Relaxed point defects in Sr6Mn2Fe2O13 (P4/mmm)

Each is one defect in a periodic cell, named by the atoms that it adds and removes. Nearby atoms may have rearranged, and its site needn't be the most stable one. Unless it was free, the lattice is the bulk crystal's, which may come from another functional.

One interstitial O atom (Fe4Mn4O27Sr12), relaxed in r2SCAN with the lattice free:
47
Lattice="-3.8159 -3.8159 0 -7.632 0.0002 0 -15.2641 0.0004 -20.2011" pbc="T T T"
O -22.9 -1.911 -18.305
O -19.079 -1.911 -18.305
O -20.99 0 -18.305
Mn -19.082 -0.003 -18.283
O -17.174 -0.006 -18.305
Mn -15.266 -0.003 -18.283
Sr -20.99 -1.911 -16.588
Sr -17.174 -1.911 -16.545
O -19.082 -0.003 -16.381
O -15.266 -0.003 -16.381
O -13.358 -1.911 -14.156
O -17.174 -1.911 -14.013
Sr -15.266 -0.003 -13.859
Sr -11.45 -0.003 -13.859
Fe -13.358 -1.911 -12.242
Fe -17.174 -1.911 -12.041
O -13.358 -3.709 -11.937
O -15.156 -1.911 -11.937
O -11.559 -1.911 -11.937
O -13.357 -0.113 -11.937
O -17.174 -1.911 -10.11
Sr -15.266 -0.003 -10.11
Sr -11.45 -0.003 -10.11
O -13.358 -3.709 -8.283
O -15.156 -1.911 -8.283
O -11.559 -1.911 -8.283
O -13.357 -0.113 -8.283
Fe -9.541 -1.911 -8.178
Fe -13.358 -1.911 -7.977
Sr -11.45 -0.003 -6.361
Sr -7.634 -0.003 -6.361
O -9.541 -1.911 -6.207
O -13.358 -1.911 -6.063
O -7.634 -0.003 -3.838
O -3.818 -0.003 -3.838
Sr -9.541 -1.911 -3.675
Sr -5.725 -1.911 -3.631
O -7.636 -1.911 -1.914
O -3.815 -1.911 -1.914
Mn -7.634 -0.003 -1.936
O -5.726 0 -1.914
Mn -3.818 -0.003 -1.936
O -1.909 -0.006 -1.914
Sr -9.541 -1.911 -0.009
Sr -5.725 -1.911 -0.009
O -7.634 -0.003 -0.009
O -3.818 -0.003 -0.009
